Relaxed structures from a DFT study of gaseous TiCl2(OH); name: dichloro(hydroxo)titanium

They can include metastable forms and fragments. An ion may have rearranged or come apart. Learned potentials proposed many of the starting structures.

The neutral form of TiCl2(OH) (2 Cl, 1 H, 1 O and 1 Ti atoms, doublet), relaxed in ωB97X-D3(BJ):
5
pbc="F F F"
Ti 0.307 0.026 -0.333
Cl -0.241 0.925 -2.282
Cl 2.356 -0.752 -0.007
O -0.888 -0.071 0.96
H -1.534 -0.128 1.661

The cation of TiCl2(OH) (2 Cl, 1 H, 1 O and 1 Ti atoms, charge +1, singlet), relaxed in ωB97X-D3(BJ):
5
pbc="F F F"
Ti 0.405 0.46 -0.211
Cl -0.242 0.429 -2.219
Cl 2.182 -0.632 0.107
O -0.824 0.08 0.898
H -1.52 -0.338 1.424
